Relaxed structures: Fm-3m Ag(111) on C2/c BiVO4(110)

13 cells of Ag(111) on 3 of BiVO4(110), with [1-21] along [001]; the film is strained by +2.2% and +1.1% in the plane and −1.1% along its normal. The learned potential PET-MAD placed the film on the substrate, for up to three pairs of terminations. DFT then relaxed up to 6 Å on each side of the interface, with the rest of the substrate held and the rest of the film rigid, and the same atoms of each slab alone.

The interface (Ag65Bi24O96V24), relaxed in r2SCAN+rVV10:
209
Lattice="5.1104 0 0 -2.5527 18.9691 0 0 0 43.2" pbc="T T F"
O 2.999 3.998 7.032
O 0.445 10.321 7.032
O -2.11 16.645 7.032
Bi 1.324 2.122 7.266
Bi 3.88 8.445 7.266
Bi 1.326 14.768 7.266
O -0.644 6.286 7.445
O 1.913 12.609 7.445
O -0.642 18.932 7.445
O 4.568 1.022 7.909
O 2.014 7.345 7.909
O -0.541 13.668 7.909
V 3.949 4.812 8.108
V 1.394 11.135 8.108
V -1.16 17.458 8.108
O 0.271 3.776 8.403
O 2.827 10.099 8.403
O 0.273 16.422 8.403
O 2.407 2.218 9.117
O -0.148 8.541 9.117
O 2.408 14.864 9.117
V 3.817 1.169 9.408
V 1.262 7.492 9.408
V -1.292 13.815 9.408
O 3.133 5.037 9.647
O 0.578 11.36 9.647
O -1.976 17.683 9.647
O 0.594 6.094 10.175
O 3.15 12.417 10.175
O 0.596 18.74 10.175
O -0.105 1.76 10.443
O 2.451 8.083 10.443
O -0.103 14.406 10.443
Bi 1.328 3.891 10.503
Bi -1.227 10.214 10.503
Bi 1.329 16.537 10.503
Bi 1.304 0.146 11.753
Bi 3.86 6.47 11.753
Bi 1.306 12.793 11.753
O 2.586 2.226 11.868
O 0.032 8.549 11.868
O 2.588 14.872 11.868
O -0.561 4.168 12.096
O 1.995 10.491 12.096
O -0.56 16.814 12.096
O 1.994 5.145 12.528
O -0.56 11.468 12.528
O 1.996 17.791 12.528
V 3.836 2.811 12.885
V 1.282 9.134 12.885
V -1.273 15.457 12.885
O 0.003 1.681 13.176
O 2.559 8.004 13.176
O 0.004 14.327 13.176
O 2.558 0.281 13.773
O 0.004 6.604 13.773
O 2.56 12.927 13.773
V 1.281 5.473 14.064
V -1.274 11.796 14.064
V 1.282 18.119 14.064
O 3.123 3.14 14.42
O 0.569 9.463 14.42
O -1.986 15.786 14.42
O 0.568 4.116 14.852
O 3.124 10.439 14.852
O 0.569 16.762 14.852
O 2.558 6.018 15.096
O 0.004 12.341 15.096
O 2.56 18.664 15.096
Bi 1.28 1.78 15.227
Bi 3.836 8.103 15.227
Bi 1.282 14.426 15.227
Bi 3.835 4.433 16.401
Bi 1.281 10.756 16.401
Bi -1.274 17.079 16.401
O 2.557 0.195 16.533
O 0.003 6.518 16.533
O 2.559 12.841 16.533
O 4.548 2.097 16.776
O 1.993 8.42 16.776
O -0.561 14.743 16.776
O 1.992 3.074 17.208
O -0.562 9.397 17.208
O 1.994 15.72 17.208
V 3.834 0.74 17.565
V 1.28 7.063 17.565
V -1.274 13.386 17.565
O 2.557 5.932 17.856
O 0.003 12.256 17.856
O 2.559 18.579 17.856
O 0.002 4.533 18.453
O 2.558 10.856 18.453
O 0.004 17.179 18.453
V 1.279 3.402 18.744
V -1.275 9.725 18.744
V 1.281 16.048 18.744
O 3.121 1.069 19.1
O 0.567 7.392 19.1
O 3.123 13.715 19.1
O 0.602 2.034 19.526
O 3.156 8.364 19.526
O 0.598 14.686 19.532
O 2.542 3.98 19.755
O -0.02 10.309 19.765
O 2.542 16.621 19.762
Bi 3.818 6.018 19.882
Bi 1.255 12.331 19.881
Bi -1.291 18.659 19.884
Bi 3.82 2.297 21.081
Bi 1.243 8.607 21.106
Bi -1.298 14.94 21.108
O 0.04 4.473 21.209
O 2.576 10.803 21.239
O 0.031 17.115 21.233
O 4.577 0.089 21.438
O 2.017 6.42 21.432
O -0.538 12.735 21.47
O 2.067 1.086 22.017
O -0.513 7.42 22.023
O 2.049 13.737 22.057
V 1.298 5.038 22.21
V -1.276 11.362 22.239
V 1.292 17.691 22.224
O 2.618 3.918 22.462
O 0.034 10.231 22.492
O 2.611 16.572 22.482
O -0.154 2.414 23.171
O 2.357 8.714 23.213
O -0.172 15.061 23.221
V 1.254 1.402 23.52
V 3.759 7.671 23.532
V 1.231 14.033 23.558
O 0.609 5.244 23.741
O 3.156 11.542 23.789
O 0.62 17.894 23.772
O 3.178 6.233 24.234
Bi 3.876 4.068 24.315
Bi 1.297 10.396 24.334
O 0.668 12.613 24.329
Bi -1.247 16.752 24.337
O -1.869 18.967 24.284
O 2.237 2.208 24.637
O -0.387 8.419 24.691
O 2.231 14.823 24.668
Ag 0.431 6.952 26.841
Ag 0.42 12.771 26.836
Ag 0.391 1.067 26.865
Ag 2.943 2.517 26.948
Ag 2.942 5.53 26.941
Ag 2.975 8.435 26.91
Ag 3.003 11.314 26.947
Ag 3.002 14.227 26.866
Ag 0.42 15.7 26.95
Ag 0.432 18.574 26.914
Ag 0.396 4.025 26.973
Ag 0.426 9.863 27.072
Ag -2.146 17.162 27.087
Ag 3.841 1.097 29.206
Ag 1.259 2.551 29.219
Ag 3.794 4.017 29.226
Ag 1.266 5.491 29.215
Ag 3.857 6.951 29.204
Ag 1.295 8.361 29.235
Ag 1.284 11.358 29.245
Ag -1.252 12.792 29.186
Ag 1.3 14.22 29.188
Ag -1.26 18.653 29.247
Ag -1.29 9.854 29.26
Ag -1.274 15.654 29.251
Ag 1.259 17.146 29.266
Ag 2.145 1.108 31.533
Ag 4.701 2.567 31.533
Ag 2.146 4.026 31.533
Ag -0.409 5.486 31.533
Ag 2.146 6.945 31.533
Ag -0.409 8.404 31.533
Ag 2.146 9.863 31.533
Ag -0.409 11.322 31.533
Ag 2.147 12.781 31.533
Ag -0.408 14.241 31.533
Ag 2.147 15.7 31.533
Ag -0.408 17.159 31.533
Ag 2.148 18.618 31.533
Ag 0.445 1.105 33.852
Ag 3 2.564 33.852
Ag 0.445 4.023 33.852
Ag 3.001 5.482 33.852
Ag 0.446 6.941 33.852
Ag 3.001 8.401 33.852
Ag 0.446 9.86 33.852
Ag 3.001 11.319 33.852
Ag 0.446 12.778 33.852
Ag 3.002 14.237 33.852
Ag 0.447 15.696 33.852
Ag -2.108 17.156 33.852
Ag 0.447 18.615 33.852
Ag 3.856 1.108 36.178
Ag 1.301 2.567 36.178
Ag 3.857 4.026 36.178
Ag 1.302 5.485 36.178
Ag 3.857 6.945 36.178
Ag 1.302 8.404 36.178
Ag -1.253 9.863 36.178
Ag 1.302 11.322 36.178
Ag -1.253 12.781 36.178
Ag 1.303 14.24 36.178
Ag -1.252 15.699 36.178
Ag 1.303 17.159 36.178
Ag -1.252 18.618 36.178

The strained slab of Fm-3m Ag(111) alone (Ag65), relaxed in r2SCAN+rVV10:
65
Lattice="5.1104 0 0 -2.5527 18.9691 0 0 0 22.4" pbc="T T F"
Ag 0.443 1.105 6.59
Ag 2.998 2.563 6.59
Ag 0.442 4.023 6.589
Ag 2.997 5.481 6.59
Ag 0.441 6.941 6.59
Ag 2.996 8.4 6.589
Ag 0.44 9.86 6.589
Ag 2.996 11.318 6.59
Ag 0.441 12.778 6.59
Ag 2.998 14.236 6.59
Ag 0.444 15.697 6.59
Ag -2.11 17.155 6.59
Ag 0.445 18.615 6.59
Ag 3.857 1.103 8.891
Ag 1.302 2.562 8.89
Ag 3.858 4.022 8.891
Ag 1.3 5.479 8.891
Ag 3.855 6.94 8.891
Ag 1.301 8.399 8.891
Ag -1.254 9.857 8.891
Ag 1.301 11.317 8.891
Ag -1.254 12.775 8.891
Ag 1.302 14.235 8.89
Ag -1.252 15.694 8.89
Ag 1.303 17.153 8.891
Ag -1.252 18.613 8.89
Ag 2.166 1.1 11.196
Ag 4.722 2.559 11.196
Ag 2.167 4.018 11.196
Ag -0.388 5.478 11.196
Ag 2.167 6.937 11.196
Ag -0.388 8.396 11.196
Ag 2.167 9.855 11.196
Ag -0.388 11.314 11.196
Ag 2.168 12.773 11.196
Ag -0.387 14.232 11.196
Ag 2.168 15.692 11.196
Ag -0.387 17.151 11.196
Ag 2.169 18.61 11.196
Ag 0.466 1.097 13.515
Ag 3.021 2.556 13.515
Ag 0.466 4.015 13.515
Ag 3.022 5.474 13.515
Ag 0.467 6.934 13.515
Ag 3.022 8.393 13.515
Ag 0.467 9.852 13.515
Ag 3.022 11.311 13.515
Ag 0.467 12.77 13.515
Ag 3.023 14.229 13.515
Ag 0.468 15.688 13.515
Ag -2.087 17.148 13.515
Ag 0.468 18.607 13.515
Ag 3.877 1.1 15.841
Ag 1.322 2.559 15.841
Ag 3.878 4.018 15.841
Ag 1.323 5.477 15.841
Ag 3.878 6.936 15.841
Ag 1.323 8.396 15.841
Ag -1.232 9.855 15.841
Ag 1.323 11.314 15.841
Ag -1.232 12.773 15.841
Ag 1.324 14.232 15.841
Ag -1.231 15.691 15.841
Ag 1.324 17.151 15.841
Ag -1.231 18.61 15.841
